Relaxed structures from a DFT study of a single Cu adatom on bare NiSi(010), in the setting Pnma, whose b is the shortest axis

They can include metastable forms and reference structures, such as a clean host or a free molecule. Learned potentials proposed many of the starting structures, and made any amorphous part.

A clean slab (40 Ni and 40 Si atoms), relaxed in r2SCAN+rVV10 with the first 32 atoms held:
80
Lattice="10.1792 0 0 0 11.0949 0 0 0 22.1" pbc="T T F"
Si 4.181 0.468 2
Si 9.271 0.468 2
Si 1.636 2.305 2
Si 6.726 2.305 2
Ni 5.048 3.819 2
Ni 10.138 3.819 2
Ni 2.503 4.502 2
Ni 7.593 4.502 2
Si 4.181 6.016 2
Si 9.271 6.016 2
Si 1.636 7.853 2
Si 6.726 7.853 2
Ni 5.048 9.367 2
Ni 10.138 9.367 2
Ni 2.503 10.049 2
Ni 7.593 10.049 2
Ni 2.586 1.045 3.674
Ni 7.676 1.045 3.674
Ni 0.041 1.728 3.674
Ni 5.131 1.728 3.674
Si 3.453 3.242 3.674
Si 8.543 3.242 3.674
Si 0.908 5.079 3.674
Si 5.998 5.079 3.674
Ni 2.586 6.593 3.674
Ni 7.676 6.593 3.674
Ni 0.041 7.276 3.674
Ni 5.131 7.276 3.674
Si 3.453 8.79 3.674
Si 8.543 8.79 3.674
Si 0.908 10.627 3.674
Si 5.998 10.627 3.674
Si 4.181 5.867 5.211
Si 9.27 5.867 5.211
Si 1.636 8.002 5.211
Si 6.726 8.002 5.211
Si 4.163 0.564 5.422
Si 9.253 0.564 5.422
Si 1.618 2.21 5.422
Si 6.708 2.21 5.422
Ni 5.029 3.734 5.371
Ni 10.119 3.734 5.371
Ni 2.475 4.411 5.354
Ni 7.564 4.411 5.354
Ni 5.019 9.458 5.354
Ni 10.109 9.458 5.354
Ni 2.484 10.134 5.371
Ni 7.574 10.134 5.371
Ni 2.586 6.609 6.667
Ni 7.675 6.609 6.667
Ni 0.041 7.26 6.667
Ni 5.13 7.26 6.667
Si 0.886 5.15 6.928
Si 5.976 5.15 6.928
Si 3.431 8.718 6.928
Si 8.521 8.718 6.928
Ni 2.538 1.099 7.239
Ni 7.628 1.099 7.239
Ni 5.083 1.675 7.239
Ni 10.173 1.675 7.239
Si 3.476 3.316 7.165
Si 8.566 3.316 7.165
Si 0.931 10.553 7.165
Si 6.021 10.553 7.165
Ni 2.464 4.919 8.537
Ni 7.554 4.919 8.537
Ni 5.009 8.95 8.537
Ni 10.099 8.95 8.537
Si 4.13 0.029 8.641
Si 9.219 0.029 8.641
Si 1.585 2.744 8.641
Si 6.674 2.744 8.641
Ni 4.97 4.168 8.606
Ni 10.06 4.168 8.606
Si 4.27 6.393 8.612
Si 9.36 6.393 8.612
Si 1.726 7.476 8.612
Si 6.815 7.476 8.612
Ni 2.425 9.701 8.606
Ni 7.515 9.701 8.606

A clean slab (40 Ni and 40 Si atoms), relaxed in rev-vdW-DF2 with the first 32 atoms held:
80
Lattice="10.1792 0 0 0 11.0949 0 0 0 22.1" pbc="T T F"
Si 4.181 0.468 2
Si 9.271 0.468 2
Si 1.636 2.305 2
Si 6.726 2.305 2
Ni 5.048 3.819 2
Ni 10.138 3.819 2
Ni 2.503 4.502 2
Ni 7.593 4.502 2
Si 4.181 6.016 2
Si 9.271 6.016 2
Si 1.636 7.853 2
Si 6.726 7.853 2
Ni 5.048 9.367 2
Ni 10.138 9.367 2
Ni 2.503 10.049 2
Ni 7.593 10.049 2
Ni 2.586 1.045 3.674
Ni 7.676 1.045 3.674
Ni 0.041 1.728 3.674
Ni 5.131 1.728 3.674
Si 3.453 3.242 3.674
Si 8.543 3.242 3.674
Si 0.908 5.079 3.674
Si 5.998 5.079 3.674
Ni 2.586 6.593 3.674
Ni 7.676 6.593 3.674
Ni 0.041 7.276 3.674
Ni 5.131 7.276 3.674
Si 3.453 8.79 3.674
Si 8.543 8.79 3.674
Si 0.908 10.626 3.674
Si 5.998 10.626 3.674
Si 4.175 5.915 5.278
Si 9.264 5.915 5.278
Si 1.63 7.953 5.278
Si 6.72 7.953 5.278
Ni 5.026 3.749 5.393
Ni 10.115 3.749 5.393
Ni 2.478 4.422 5.378
Ni 7.567 4.422 5.378
Ni 5.023 9.447 5.378
Ni 10.112 9.447 5.378
Ni 2.481 10.12 5.393
Ni 7.57 10.12 5.393
Si 4.153 0.571 5.456
Si 9.243 0.571 5.456
Si 1.608 2.203 5.456
Si 6.698 2.203 5.456
Ni 2.595 6.614 6.808
Ni 7.684 6.614 6.808
Ni 0.05 7.255 6.808
Ni 5.14 7.255 6.808
Si 0.906 5.112 7.001
Si 5.996 5.112 7.001
Si 3.451 8.757 7.001
Si 8.541 8.757 7.001
Si 3.473 3.334 7.213
Si 8.562 3.334 7.213
Si 0.928 10.534 7.213
Si 6.018 10.534 7.213
Ni 2.545 1.093 7.283
Ni 7.634 1.093 7.283
Ni 0 1.68 7.283
Ni 5.089 1.68 7.283
Ni 4.978 4.126 8.703
Ni 10.068 4.126 8.703
Ni 2.463 4.883 8.673
Ni 7.553 4.883 8.673
Ni 5.008 8.986 8.673
Ni 10.097 8.986 8.673
Ni 2.434 9.742 8.703
Ni 7.523 9.742 8.703
Si 4.149 0.089 8.768
Si 9.238 0.089 8.768
Si 1.604 2.684 8.768
Si 6.693 2.684 8.768
Si 4.291 6.352 8.768
Si 9.38 6.352 8.768
Si 1.746 7.517 8.768
Si 6.835 7.517 8.768

A clean slab (40 Ni and 40 Si atoms), relaxed in RPBE with the first 32 atoms held:
80
Lattice="10.1792 0 0 0 11.0949 0 0 0 22.1" pbc="T T F"
Si 4.181 0.468 2
Si 9.271 0.468 2
Si 1.636 2.305 2
Si 6.726 2.305 2
Ni 5.048 3.819 2
Ni 10.138 3.819 2
Ni 2.503 4.502 2
Ni 7.593 4.502 2
Si 4.181 6.016 2
Si 9.271 6.016 2
Si 1.636 7.853 2
Si 6.726 7.853 2
Ni 5.048 9.367 2
Ni 10.138 9.367 2
Ni 2.503 10.049 2
Ni 7.593 10.049 2
Ni 2.586 1.045 3.674
Ni 7.676 1.045 3.674
Ni 0.041 1.728 3.674
Ni 5.131 1.728 3.674
Si 3.453 3.242 3.674
Si 8.543 3.242 3.674
Si 0.908 5.079 3.674
Si 5.998 5.079 3.674
Ni 2.586 6.593 3.674
Ni 7.676 6.593 3.674
Ni 0.041 7.276 3.674
Ni 5.131 7.276 3.674
Si 3.453 8.79 3.674
Si 8.543 8.79 3.674
Si 0.908 10.626 3.674
Si 5.998 10.626 3.674
Si 4.192 5.91 5.308
Si 9.281 5.91 5.308
Si 1.647 7.958 5.308
Si 6.737 7.958 5.308
Ni 5.024 3.729 5.434
Ni 10.113 3.729 5.434
Ni 2.475 4.413 5.414
Ni 7.565 4.413 5.414
Ni 5.02 9.456 5.414
Ni 10.11 9.456 5.414
Ni 2.479 10.14 5.434
Ni 7.569 10.14 5.434
Si 4.173 0.601 5.511
Si 9.262 0.601 5.511
Si 1.628 2.173 5.511
Si 6.718 2.173 5.511
Ni 2.605 6.611 6.854
Ni 7.695 6.611 6.854
Ni 0.06 7.257 6.854
Ni 5.15 7.257 6.854
Si 0.902 5.095 7.075
Si 5.992 5.095 7.075
Si 3.447 8.774 7.075
Si 8.537 8.774 7.075
Si 3.47 3.368 7.296
Si 8.56 3.368 7.296
Si 0.925 10.5 7.296
Si 6.015 10.5 7.296
Ni 2.552 1.094 7.389
Ni 7.642 1.094 7.389
Ni 0.007 1.679 7.389
Ni 5.097 1.679 7.389
Ni 4.97 4.16 8.832
Ni 10.059 4.16 8.832
Ni 2.456 4.953 8.808
Ni 7.546 4.953 8.808
Ni 5.001 8.916 8.808
Ni 10.091 8.916 8.808
Ni 2.425 9.709 8.832
Ni 7.515 9.709 8.832
Si 4.169 0.051 8.867
Si 9.258 0.051 8.867
Si 1.624 2.723 8.867
Si 6.713 2.723 8.867
Si 4.314 6.412 8.872
Si 9.404 6.412 8.872
Si 1.769 7.457 8.872
Si 6.859 7.457 8.872
